Relaxed structures from a DFT study of a vacancy of N in GaN (P63mc)

They can include metastable forms and reference structures, such as a clean host or a free molecule. Learned potentials proposed many of the starting structures, and made any amorphous part.

A periodic cell (Ga78N77, net moment 1 μB), relaxed in HSE06:
155
Lattice="11.1438 -2.7574 5.1846 -1.592 -8.2721 10.3692 6.3679 -5.5148 -10.3692" pbc="T T T"
N 7.938 -6.425 -8.43
Ga 6.351 -7.35 -7.779
N 9.55 -7.279 -5.88
N 6.367 -7.351 -5.825
N 12.735 -7.352 -5.824
N 4.774 -4.596 -5.823
Ga 6.391 -9.186 -5.165
Ga 4.775 -6.435 -5.186
Ga 7.949 -6.41 -5.204
Ga 11.152 -6.41 -5.204
Ga 9.55 -9.078 -5.142
N 7.949 -6.418 -3.25
N 11.154 -6.419 -3.25
N 6.459 -9.213 -3.208
N 12.646 -9.214 -3.21
N 15.888 -9.195 -3.23
N 4.786 -6.447 -3.23
N 3.184 -3.686 -3.233
N 6.366 -3.679 -3.232
Ga 9.551 -7.386 -2.716
Ga 8.089 -10.16 -2.553
Ga 11.018 -10.163 -2.552
Ga 4.82 -10.114 -2.588
Ga 14.285 -10.113 -2.588
Ga 6.385 -7.364 -2.593
Ga 12.719 -7.365 -2.595
Ga 15.911 -7.355 -2.593
Ga 4.779 -4.604 -2.596
Ga 7.963 -4.588 -2.595
N 9.552 -7.387 -0.717
N 6.368 -12.868 -0.641
N 4.781 -10.11 -0.636
N 7.958 -10.118 -0.602
N 11.151 -10.12 -0.601
N 14.327 -10.112 -0.636
N 6.367 -7.354 -0.638
N 12.736 -7.358 -0.642
N 3.187 -7.35 -0.631
N 4.776 -4.596 -0.64
N 7.963 -4.6 -0.641
N 11.142 -4.599 -0.643
N 3.181 -1.837 -0.64
Ga 7.962 -11.961 0.008
Ga 11.15 -11.962 0.013
Ga 4.776 -11.949 -0.001
Ga 14.338 -11.95 0.006
Ga 3.188 -9.191 0
Ga 6.367 -9.191 0.005
Ga 9.554 -9.199 0.008
Ga 12.74 -9.193 0.006
Ga 4.779 -6.43 0.005
Ga 7.972 -6.447 -0.027
Ga 11.133 -6.448 -0.03
Ga 14.324 -6.436 -0.003
Ga 3.183 -3.676 -0.006
Ga 6.368 -3.683 0.002
Ga 9.552 -3.678 -0.001
Ga 1.581 -0.92 -0.012
N 9.561 -14.699 1.941
N 7.966 -6.436 1.937
N 11.136 -6.443 1.933
N 3.182 -3.664 1.948
N 11.157 -11.95 1.963
N 14.358 -11.953 1.962
N 4.768 -11.947 1.953
N 7.961 -11.95 1.959
N 3.18 -9.191 1.954
N 6.364 -9.187 1.96
N 9.554 -9.189 1.961
N 12.744 -9.195 1.96
N 1.596 -6.419 1.963
N 4.775 -6.423 1.963
N 6.36 -3.679 1.959
N 9.547 -3.678 1.954
Ga 6.362 -12.862 2.587
Ga 9.558 -12.864 2.591
Ga 12.754 -12.869 2.596
Ga 4.772 -10.108 2.593
Ga 7.959 -10.107 2.591
Ga 11.149 -10.109 2.595
Ga 14.337 -10.113 2.598
Ga 3.184 -7.351 2.593
Ga 9.55 -7.352 2.595
Ga 12.732 -7.355 2.586
Ga 6.37 -7.346 2.589
Ga 1.604 -4.58 2.608
Ga 4.761 -4.582 2.606
Ga 7.954 -4.598 2.591
Ga 11.136 -4.606 2.583
Ga 3.178 -1.815 2.554
Ga 6.369 -1.838 2.59
N 14.327 -15.625 4.547
N 12.74 -12.866 4.549
N 6.362 -12.846 4.539
N 9.559 -12.846 4.542
N 1.59 -10.112 4.545
N 4.773 -10.103 4.547
N 7.96 -10.099 4.546
N 3.184 -7.353 4.545
N 6.364 -7.341 4.545
N 9.549 -7.346 4.549
N 12.733 -7.348 4.543
N 11.132 -4.599 4.54
N 11.148 -10.1 4.551
N 1.626 -4.571 4.578
N 4.739 -4.57 4.578
N 7.94 -4.591 4.551
Ga 12.734 -14.707 5.185
Ga 4.77 -11.941 5.183
Ga 7.959 -11.938 5.179
Ga 11.15 -11.938 5.184
Ga 3.181 -9.19 5.184
Ga 6.365 -9.183 5.183
Ga 9.552 -9.185 5.186
Ga 12.739 -9.183 5.189
Ga 1.602 -6.427 5.186
Ga 4.767 -6.426 5.186
Ga 7.955 -6.43 5.19
Ga 11.143 -6.433 5.189
Ga 6.344 -3.673 5.202
Ga 9.539 -3.678 5.183
N 12.724 -14.715 7.139
N 7.961 -11.944 7.134
N 11.146 -11.941 7.139
N 3.182 -9.208 7.138
N 6.371 -9.197 7.138
N 9.554 -9.184 7.142
N 1.594 -6.467 7.134
N 4.779 -6.47 7.134
N 7.959 -6.434 7.145
N 11.148 -6.432 7.146
Ga 9.551 -12.859 7.773
Ga 12.731 -12.871 7.775
Ga 1.589 -10.12 7.774
Ga 4.778 -10.116 7.775
Ga 7.964 -10.109 7.776
Ga 11.148 -10.102 7.778
Ga -0.003 -7.363 7.775
Ga 3.186 -7.374 7.777
Ga 6.375 -7.362 7.781
Ga 9.557 -7.346 7.786
N 4.783 -10.116 9.73
N 7.967 -10.111 9.732
N 11.151 -10.105 9.732
N 3.189 -7.357 9.732
N 6.378 -7.357 9.737
N 9.57 -7.347 9.744
Ga 11.143 -11.949 10.367
Ga 3.189 -9.195 10.361
Ga 6.373 -9.196 10.371
Ga 9.558 -9.19 10.371
N 11.138 -11.96 12.321
N 6.372 -9.192 12.325
N 9.557 -9.193 12.325
Ga 7.963 -10.11 12.962

A periodic cell (Ga78N77, charge +1), relaxed in HSE06:
155
Lattice="11.1438 -2.7574 5.1846 -1.592 -8.2721 10.3692 6.3679 -5.5148 -10.3692" pbc="T T T"
N 7.961 -6.435 -8.413
Ga 6.368 -7.354 -7.777
N 6.368 -7.355 -5.818
N 9.551 -7.353 -5.819
N 12.738 -7.355 -5.826
N 4.776 -4.595 -5.819
Ga 6.367 -9.196 -5.186
Ga 4.773 -6.436 -5.187
Ga 7.959 -6.438 -5.196
Ga 11.147 -6.436 -5.188
N 6.368 -9.191 -3.23
N 9.55 -9.19 -3.23
N 12.736 -9.192 -3.23
N 15.921 -9.191 -3.227
N 4.775 -6.435 -3.231
N 7.959 -6.431 -3.214
N 11.145 -6.435 -3.232
N 3.186 -3.677 -3.229
N 6.371 -3.678 -3.215
Ga 7.96 -4.596 -2.657
Ga 4.774 -10.11 -2.593
Ga 7.96 -10.112 -2.594
Ga 11.144 -10.11 -2.594
Ga 14.328 -10.11 -2.592
Ga 6.358 -7.357 -2.597
Ga 9.561 -7.357 -2.598
Ga 12.74 -7.355 -2.594
Ga 15.92 -7.352 -2.593
Ga 4.769 -4.602 -2.597
N 6.37 -12.867 -0.637
N 4.78 -10.104 -0.638
N 7.961 -10.107 -0.638
N 11.141 -10.105 -0.639
N 14.327 -10.111 -0.638
N 3.187 -7.351 -0.639
N 12.733 -7.351 -0.639
N 6.374 -7.334 -0.641
N 9.546 -7.335 -0.641
N 4.797 -4.599 -0.641
N 11.122 -4.599 -0.641
N 3.187 -1.839 -0.639
Ga 4.778 -11.947 0
Ga 7.961 -11.949 0
Ga 11.144 -11.946 0
Ga 14.327 -11.948 0
Ga 3.184 -9.191 0
Ga 6.371 -9.194 0.002
Ga 9.55 -9.195 0.002
Ga 12.736 -9.191 0
Ga 7.96 -6.451 0.008
Ga 4.77 -6.437 0.005
Ga 11.149 -6.437 0.005
Ga 14.326 -6.434 0
Ga 3.184 -3.672 0.003
Ga 6.355 -3.668 0.007
Ga 1.592 -0.918 0
N 7.96 -6.421 1.942
N 6.379 -3.683 1.942
N 9.542 -3.682 1.942
N 9.554 -14.709 1.954
N 4.777 -11.948 1.956
N 7.96 -11.948 1.956
N 11.143 -11.947 1.954
N 14.328 -11.949 1.954
N 3.183 -9.191 1.955
N 6.369 -9.187 1.954
N 9.55 -9.187 1.953
N 12.735 -9.191 1.954
N 1.591 -6.435 1.954
N 4.775 -6.434 1.953
N 11.146 -6.434 1.954
N 3.188 -3.677 1.953
Ga 6.368 -12.868 2.589
Ga 9.553 -12.867 2.591
Ga 12.735 -12.864 2.593
Ga 4.775 -10.109 2.591
Ga 7.96 -10.11 2.593
Ga 11.144 -10.109 2.592
Ga 14.324 -10.113 2.591
Ga 3.18 -7.355 2.593
Ga 6.362 -7.353 2.593
Ga 9.559 -7.353 2.593
Ga 12.739 -7.355 2.593
Ga 1.592 -4.597 2.592
Ga 4.773 -4.6 2.593
Ga 7.961 -4.595 2.607
Ga 11.148 -4.6 2.594
Ga 3.184 -1.839 2.593
Ga 6.371 -1.832 2.593
N 14.33 -15.626 4.544
N 9.552 -12.868 4.55
N 12.737 -12.867 4.547
N 1.584 -10.111 4.546
N 4.774 -10.11 4.55
N 7.96 -10.11 4.55
N 11.145 -10.109 4.546
N 3.183 -7.353 4.547
N 6.371 -7.35 4.543
N 9.553 -7.351 4.543
N 12.744 -7.352 4.547
N 1.592 -4.597 4.546
N 4.779 -4.594 4.543
N 7.962 -4.594 4.549
N 11.144 -4.594 4.544
N 6.368 -12.868 4.553
Ga 12.738 -14.706 5.184
Ga 4.773 -11.947 5.173
Ga 7.962 -11.948 5.173
Ga 11.146 -11.947 5.183
Ga 3.179 -9.19 5.183
Ga 6.367 -9.188 5.181
Ga 9.554 -9.19 5.183
Ga 12.736 -9.192 5.185
Ga 1.591 -6.435 5.184
Ga 4.776 -6.434 5.183
Ga 7.962 -6.434 5.188
Ga 11.147 -6.433 5.184
Ga 3.184 -3.679 5.183
Ga 6.368 -3.677 5.188
Ga 9.555 -3.675 5.19
N 12.736 -14.707 7.138
N 11.141 -11.949 7.14
N 3.183 -9.193 7.139
N 6.367 -9.19 7.137
N 9.55 -9.193 7.139
N 1.59 -6.435 7.139
N 4.775 -6.433 7.137
N 7.96 -6.434 7.139
N 11.144 -6.434 7.138
N 7.956 -11.951 7.154
Ga 9.559 -12.874 7.771
Ga 12.736 -12.869 7.775
Ga 1.591 -10.11 7.776
Ga 4.776 -10.1 7.772
Ga 7.958 -10.1 7.771
Ga 11.144 -10.11 7.775
Ga 0 -7.353 7.778
Ga 3.183 -7.352 7.775
Ga 9.552 -7.352 7.775
Ga 6.367 -7.348 7.775
N 4.788 -10.125 9.728
N 7.947 -10.126 9.728
N 11.14 -10.113 9.73
N 3.187 -7.357 9.731
N 6.367 -7.355 9.73
N 9.548 -7.359 9.731
Ga 7.972 -11.941 10.376
Ga 11.143 -11.945 10.371
Ga 3.18 -9.19 10.371
Ga 6.368 -9.184 10.374
Ga 9.555 -9.193 10.371
N 11.14 -11.95 12.322
N 6.368 -9.19 12.322
N 9.55 -9.194 12.322
Ga 7.958 -10.104 12.963

A periodic cell (Ga78N77, charge +3), relaxed in HSE06:
155
Lattice="11.1438 -2.7574 5.1846 -1.592 -8.2721 10.3692 6.3679 -5.5148 -10.3692" pbc="T T T"
N 7.953 -6.448 -8.425
Ga 6.364 -7.37 -7.756
N 6.368 -7.351 -5.818
N 9.547 -7.352 -5.831
N 12.732 -7.353 -5.825
N 4.77 -4.599 -5.818
Ga 6.377 -9.198 -5.19
Ga 4.777 -6.469 -5.151
Ga 7.957 -6.468 -5.151
Ga 11.139 -6.433 -5.19
N 6.367 -3.678 -3.256
N 6.383 -9.179 -3.236
N 9.554 -9.188 -3.233
N 12.738 -9.189 -3.233
N 15.922 -9.204 -3.243
N 4.776 -6.434 -3.221
N 7.958 -6.429 -3.223
N 11.126 -6.425 -3.241
N 3.186 -3.679 -3.221
Ga 4.779 -10.055 -2.656
Ga 14.287 -10.165 -2.592
Ga 7.97 -10.106 -2.598
Ga 11.138 -10.113 -2.593
Ga 9.544 -7.355 -2.586
Ga 12.666 -7.36 -2.59
Ga 6.371 -7.345 -2.583
Ga 4.78 -4.595 -2.589
Ga 7.958 -4.591 -2.589
Ga 15.568 -7.554 -2.46
N 6.39 -12.879 -0.645
N 4.776 -10.085 -0.645
N 7.961 -10.111 -0.638
N 11.145 -10.107 -0.642
N 14.33 -10.105 -0.646
N 3.183 -7.35 -0.635
N 6.369 -7.353 -0.633
N 9.553 -7.354 -0.639
N 12.739 -7.35 -0.645
N 4.78 -4.597 -0.641
N 7.956 -4.595 -0.643
N 11.143 -4.6 -0.638
N 3.185 -1.839 -0.632
Ga 4.776 -11.949 -0.512
Ga 7.98 -11.939 -0.02
Ga 11.149 -11.942 -0.008
Ga 14.32 -11.949 -0.008
Ga 6.387 -9.182 -0.019
Ga 9.559 -9.188 -0.001
Ga 12.731 -9.191 0.002
Ga 4.777 -6.43 -0.006
Ga 7.966 -6.429 -0.008
Ga 11.138 -6.435 0.004
Ga 14.298 -6.416 0.035
Ga 3.186 -3.686 -0.01
Ga 6.368 -3.678 0.001
Ga 9.548 -3.686 -0.011
Ga 1.592 -0.94 -0.02
N 7.971 -11.937 1.944
N 11.159 -11.938 1.947
N 14.321 -11.934 1.947
N 3.168 -9.191 1.944
N 6.383 -9.194 1.945
N 7.974 -6.43 1.947
N 3.183 -3.697 1.945
N 9.551 -3.69 1.947
N 9.545 -14.704 1.955
N 9.548 -9.194 1.954
N 12.734 -9.185 1.952
N 1.572 -6.429 1.951
N 4.777 -6.444 1.953
N 11.146 -6.436 1.954
N 6.367 -3.68 1.954
Ga 9.619 -12.872 2.594
Ga 12.742 -12.863 2.585
Ga 7.981 -10.1 2.617
Ga 11.147 -10.101 2.593
Ga 14.318 -10.097 2.596
Ga 9.562 -7.354 2.593
Ga 12.732 -7.354 2.598
Ga 3.155 -7.293 2.593
Ga 6.397 -7.297 2.594
Ga 1.583 -4.592 2.591
Ga 4.782 -4.6 2.592
Ga 7.958 -4.596 2.589
Ga 11.144 -4.604 2.587
Ga 3.219 -1.895 2.592
Ga 6.363 -1.846 2.588
Ga 6.718 -13.069 2.726
Ga 4.775 -9.709 2.727
N 14.305 -15.636 4.538
N 9.55 -12.864 4.543
N 12.736 -12.867 4.546
N 11.143 -10.111 4.546
N 3.188 -7.358 4.54
N 6.368 -7.359 4.541
N 9.554 -7.354 4.546
N 12.734 -7.351 4.548
N 1.597 -4.594 4.542
N 4.777 -4.598 4.543
N 7.958 -4.598 4.546
N 11.143 -4.594 4.548
N 6.376 -12.87 4.553
N 1.593 -10.111 4.553
N 4.777 -10.103 4.554
N 7.963 -10.109 4.556
Ga 12.716 -14.697 5.163
Ga 4.776 -11.949 5.179
Ga 7.99 -11.925 5.222
Ga 11.144 -11.94 5.189
Ga 14.312 -11.936 5.164
Ga 3.152 -9.176 5.22
Ga 6.402 -9.178 5.222
Ga 9.564 -9.184 5.193
Ga 12.729 -9.187 5.179
Ga 1.597 -6.427 5.177
Ga 4.779 -6.432 5.187
Ga 7.966 -6.438 5.181
Ga 11.143 -6.439 5.184
Ga 3.188 -3.683 5.186
Ga 6.364 -3.679 5.178
Ga 9.549 -3.697 5.162
N 12.723 -14.694 7.126
N 11.146 -11.951 7.143
N 3.184 -9.192 7.149
N 9.55 -9.194 7.146
N 7.961 -6.454 7.134
N 1.61 -6.429 7.132
N 4.781 -6.434 7.136
N 11.138 -6.427 7.142
N 7.959 -11.944 7.152
N 6.368 -9.198 7.152
Ga 0.049 -7.379 7.714
Ga 9.549 -12.866 7.784
Ga 12.718 -12.859 7.799
Ga 1.597 -10.118 7.787
Ga 4.775 -10.116 7.781
Ga 7.964 -10.106 7.797
Ga 11.133 -10.111 7.787
Ga 3.199 -7.351 7.78
Ga 6.362 -7.359 7.781
Ga 9.554 -7.362 7.786
N 4.773 -10.114 9.729
N 11.143 -10.109 9.747
N 3.187 -7.353 9.734
N 6.367 -7.351 9.729
N 9.553 -7.354 9.746
N 7.962 -10.108 9.752
Ga 11.133 -11.952 10.366
Ga 3.187 -9.193 10.364
Ga 6.358 -9.188 10.358
Ga 9.551 -9.191 10.377
N 11.148 -11.965 12.32
N 6.351 -9.184 12.317
N 9.554 -9.189 12.381
Ga 7.915 -10.135 12.894

A periodic cell (Ga78N77, charge +2, net moment 1 μB), relaxed in HSE06:
155
Lattice="11.1438 -2.7574 5.1846 -1.592 -8.2721 10.3692 6.3679 -5.5148 -10.3692" pbc="T T T"
N 7.951 -6.436 -8.423
Ga 6.366 -7.367 -7.765
N 6.369 -7.352 -5.821
N 9.549 -7.352 -5.827
N 12.734 -7.353 -5.824
N 4.777 -4.595 -5.821
Ga 6.372 -9.197 -5.188
Ga 4.777 -6.456 -5.167
Ga 7.959 -6.455 -5.168
Ga 11.141 -6.434 -5.187
N 6.374 -9.186 -3.232
N 9.554 -9.189 -3.233
N 12.738 -9.189 -3.233
N 15.927 -9.192 -3.239
N 4.776 -6.433 -3.227
N 7.96 -6.431 -3.228
N 11.141 -6.43 -3.236
N 3.186 -3.678 -3.227
N 6.368 -3.677 -3.242
Ga 4.777 -10.085 -2.634
Ga 7.966 -10.107 -2.598
Ga 11.141 -10.112 -2.594
Ga 14.305 -10.134 -2.59
Ga 9.551 -7.354 -2.59
Ga 12.704 -7.36 -2.589
Ga 6.37 -7.348 -2.589
Ga 4.778 -4.595 -2.589
Ga 7.96 -4.594 -2.589
Ga 15.75 -7.45 -2.525
N 6.38 -12.874 -0.637
N 4.776 -10.097 -0.637
N 7.961 -10.11 -0.64
N 11.145 -10.109 -0.641
N 14.33 -10.107 -0.642
N 3.184 -7.353 -0.637
N 6.368 -7.354 -0.637
N 9.553 -7.353 -0.64
N 12.739 -7.351 -0.642
N 4.778 -4.596 -0.64
N 7.958 -4.596 -0.64
N 11.144 -4.597 -0.638
N 3.184 -1.838 -0.636
Ga 4.776 -11.949 -0.29
Ga 7.976 -11.94 -0.014
Ga 11.147 -11.945 -0.006
Ga 14.324 -11.949 -0.006
Ga 6.384 -9.184 -0.013
Ga 9.558 -9.188 -0.003
Ga 12.734 -9.191 0.001
Ga 4.776 -6.432 -0.003
Ga 7.963 -6.432 -0.005
Ga 11.141 -6.434 0.001
Ga 14.31 -6.423 0.018
Ga 3.185 -3.682 -0.005
Ga 6.368 -3.677 0
Ga 9.55 -3.681 -0.006
Ga 1.592 -0.937 -0.013
N 7.957 -11.941 1.946
N 11.145 -11.944 1.95
N 3.178 -9.198 1.946
N 6.373 -9.2 1.947
N 3.182 -3.683 1.949
N 9.547 -14.705 1.953
N 14.323 -11.942 1.952
N 9.549 -9.194 1.952
N 12.735 -9.189 1.952
N 1.585 -6.435 1.952
N 4.776 -6.44 1.953
N 7.964 -6.436 1.95
N 11.145 -6.436 1.953
N 6.366 -3.679 1.954
N 9.55 -3.684 1.952
Ga 9.583 -12.873 2.594
Ga 12.735 -12.865 2.586
Ga 7.974 -10.103 2.606
Ga 11.145 -10.106 2.592
Ga 14.323 -10.103 2.592
Ga 9.556 -7.354 2.592
Ga 12.734 -7.354 2.594
Ga 3.173 -7.323 2.595
Ga 6.378 -7.325 2.595
Ga 1.588 -4.596 2.591
Ga 4.777 -4.597 2.591
Ga 7.957 -4.598 2.589
Ga 11.143 -4.602 2.587
Ga 3.203 -1.864 2.594
Ga 6.364 -1.843 2.589
Ga 6.537 -12.965 2.66
Ga 4.776 -9.916 2.661
N 14.315 -15.632 4.547
N 6.368 -12.867 4.548
N 9.549 -12.866 4.544
N 12.735 -12.867 4.545
N 1.593 -10.111 4.548
N 4.777 -10.111 4.549
N 7.961 -10.11 4.549
N 11.144 -10.11 4.545
N 3.187 -7.357 4.543
N 6.368 -7.357 4.543
N 9.552 -7.353 4.545
N 12.736 -7.353 4.546
N 1.595 -4.595 4.544
N 4.777 -4.597 4.544
N 7.959 -4.596 4.546
N 11.144 -4.596 4.546
Ga 12.72 -14.698 5.17
Ga 4.776 -11.949 5.189
Ga 7.978 -11.935 5.204
Ga 11.142 -11.943 5.185
Ga 14.313 -11.939 5.171
Ga 3.165 -9.182 5.203
Ga 6.388 -9.183 5.204
Ga 9.559 -9.187 5.189
Ga 12.733 -9.189 5.181
Ga 1.594 -6.431 5.18
Ga 4.777 -6.432 5.186
Ga 7.963 -6.437 5.182
Ga 11.144 -6.44 5.183
Ga 3.186 -3.68 5.184
Ga 6.365 -3.679 5.18
Ga 9.551 -3.694 5.17
N 12.738 -14.698 7.13
N 11.145 -11.951 7.139
N 7.959 -11.947 7.143
N 3.185 -9.193 7.142
N 6.368 -9.194 7.143
N 9.551 -9.193 7.142
N 1.6 -6.432 7.136
N 4.779 -6.434 7.137
N 7.962 -6.439 7.136
N 11.141 -6.431 7.139
Ga 0.022 -7.365 7.735
Ga 9.55 -12.867 7.78
Ga 12.723 -12.861 7.79
Ga 1.595 -10.115 7.78
Ga 4.777 -10.112 7.78
Ga 7.962 -10.108 7.786
Ga 11.139 -10.11 7.781
Ga 3.192 -7.352 7.777
Ga 6.366 -7.354 7.778
Ga 9.553 -7.358 7.78
N 4.774 -10.112 9.73
N 7.96 -10.11 9.74
N 11.144 -10.11 9.738
N 3.184 -7.353 9.732
N 6.367 -7.352 9.73
N 9.552 -7.353 9.738
Ga 11.137 -11.95 10.367
Ga 3.186 -9.193 10.366
Ga 6.363 -9.19 10.362
Ga 9.551 -9.192 10.367
N 11.146 -11.957 12.323
N 6.359 -9.188 12.321
N 9.552 -9.191 12.346
Ga 7.938 -10.123 12.918

A periodic cell (Ga78N77, charge +1), relaxed in HSE06:
155
Lattice="11.1438 -2.7574 5.1846 -1.592 -8.2721 10.3692 6.3679 -5.5148 -10.3692" pbc="T T T"
N 7.947 -6.419 -8.419
Ga 6.368 -7.361 -7.773
N 6.369 -7.355 -5.824
N 12.737 -7.352 -5.823
N 9.55 -7.35 -5.826
N 4.787 -4.59 -5.836
Ga 6.369 -9.196 -5.185
Ga 4.779 -6.44 -5.185
Ga 7.959 -6.44 -5.185
Ga 11.143 -6.433 -5.186
N 6.367 -9.192 -3.228
N 9.554 -9.19 -3.233
N 12.74 -9.189 -3.233
N 15.932 -9.176 -3.234
N 4.777 -6.432 -3.234
N 7.962 -6.431 -3.235
N 11.152 -6.433 -3.233
N 3.186 -3.678 -3.235
N 6.369 -3.676 -3.229
Ga 4.774 -10.108 -2.605
Ga 7.964 -10.109 -2.597
Ga 11.145 -10.109 -2.595
Ga 14.324 -10.11 -2.592
Ga 6.37 -7.351 -2.595
Ga 9.556 -7.352 -2.595
Ga 12.736 -7.357 -2.592
Ga 15.908 -7.36 -2.586
Ga 4.776 -4.596 -2.59
Ga 7.962 -4.596 -2.589
N 6.365 -12.866 -0.624
N 4.775 -10.115 -0.624
N 7.962 -10.11 -0.641
N 11.146 -10.109 -0.641
N 14.332 -10.107 -0.641
N 3.186 -7.355 -0.639
N 6.368 -7.355 -0.639
N 9.554 -7.352 -0.642
N 12.741 -7.352 -0.642
N 4.776 -4.596 -0.638
N 7.96 -4.596 -0.637
N 11.144 -4.595 -0.638
N 3.183 -1.837 -0.639
Ga 4.775 -11.949 -0.067
Ga 7.967 -11.943 -0.007
Ga 11.144 -11.947 -0.004
Ga 14.328 -11.948 -0.002
Ga 6.377 -9.188 -0.007
Ga 9.556 -9.189 -0.004
Ga 12.737 -9.191 -0.001
Ga 4.776 -6.434 -0.002
Ga 7.962 -6.435 -0.002
Ga 11.145 -6.434 -0.003
Ga 14.325 -6.43 0
Ga 3.184 -3.678 -0.002
Ga 6.368 -3.677 0
Ga 9.551 -3.678 -0.001
Ga 1.591 -0.929 -0.006
N 7.938 -11.945 1.949
N 6.362 -9.211 1.949
N 9.547 -14.705 1.953
N 11.135 -11.948 1.951
N 14.326 -11.949 1.956
N 3.19 -9.21 1.95
N 9.549 -9.194 1.951
N 12.735 -9.192 1.952
N 1.594 -6.44 1.953
N 4.775 -6.438 1.953
N 7.956 -6.442 1.953
N 11.144 -6.436 1.951
N 3.18 -3.673 1.953
N 6.366 -3.678 1.954
N 9.55 -3.678 1.958
Ga 6.38 -12.876 2.598
Ga 9.551 -12.871 2.592
Ga 12.73 -12.866 2.588
Ga 4.776 -10.094 2.599
Ga 7.966 -10.107 2.596
Ga 11.143 -10.109 2.59
Ga 14.327 -10.108 2.59
Ga 3.186 -7.35 2.594
Ga 6.365 -7.351 2.593
Ga 9.553 -7.354 2.59
Ga 12.736 -7.354 2.59
Ga 1.592 -4.599 2.592
Ga 4.774 -4.596 2.591
Ga 7.956 -4.6 2.59
Ga 11.143 -4.6 2.589
Ga 3.187 -1.839 2.593
Ga 6.365 -1.84 2.59
N 6.358 -12.862 4.533
N 9.547 -12.867 4.543
N 12.733 -12.867 4.544
N 1.592 -10.11 4.545
N 4.777 -10.122 4.534
N 7.961 -10.11 4.544
N 11.144 -10.11 4.544
N 3.186 -7.357 4.545
N 6.367 -7.356 4.544
N 9.552 -7.353 4.545
N 12.737 -7.354 4.544
N 1.593 -4.597 4.547
N 4.776 -4.596 4.544
N 7.961 -4.595 4.546
N 11.144 -4.597 4.545
N 14.33 -15.624 4.561
Ga 12.728 -14.7 5.178
Ga 4.777 -11.949 5.199
Ga 7.963 -11.943 5.185
Ga 11.14 -11.946 5.182
Ga 14.318 -11.945 5.178
Ga 3.179 -9.191 5.185
Ga 6.375 -9.19 5.185
Ga 9.555 -9.19 5.185
Ga 12.736 -9.192 5.182
Ga 1.593 -6.435 5.183
Ga 4.777 -6.434 5.184
Ga 7.961 -6.436 5.182
Ga 11.144 -6.439 5.182
Ga 3.185 -3.677 5.182
Ga 6.367 -3.677 5.181
Ga 9.553 -3.687 5.179
N 12.757 -14.702 7.135
N 11.145 -11.95 7.137
N 7.958 -11.95 7.135
N 3.187 -9.193 7.135
N 6.367 -9.191 7.135
N 9.552 -9.192 7.139
N 1.592 -6.435 7.141
N 4.778 -6.433 7.137
N 7.964 -6.429 7.137
N 11.144 -6.433 7.137
Ga 9.552 -12.867 7.777
Ga 12.73 -12.865 7.781
Ga 1.594 -10.112 7.775
Ga 4.778 -10.109 7.78
Ga 7.96 -10.11 7.777
Ga 11.143 -10.111 7.777
Ga 0.002 -7.355 7.764
Ga 3.188 -7.353 7.774
Ga 6.37 -7.351 7.775
Ga 9.552 -7.354 7.777
N 4.776 -10.11 9.732
N 7.959 -10.111 9.732
N 11.144 -10.111 9.733
N 3.182 -7.353 9.73
N 6.369 -7.352 9.731
N 9.552 -7.353 9.733
Ga 11.141 -11.948 10.369
Ga 3.184 -9.192 10.367
Ga 6.368 -9.191 10.368
Ga 9.551 -9.192 10.366
N 11.144 -11.949 12.326
N 6.366 -9.192 12.326
N 9.55 -9.192 12.33
Ga 7.956 -10.113 12.95
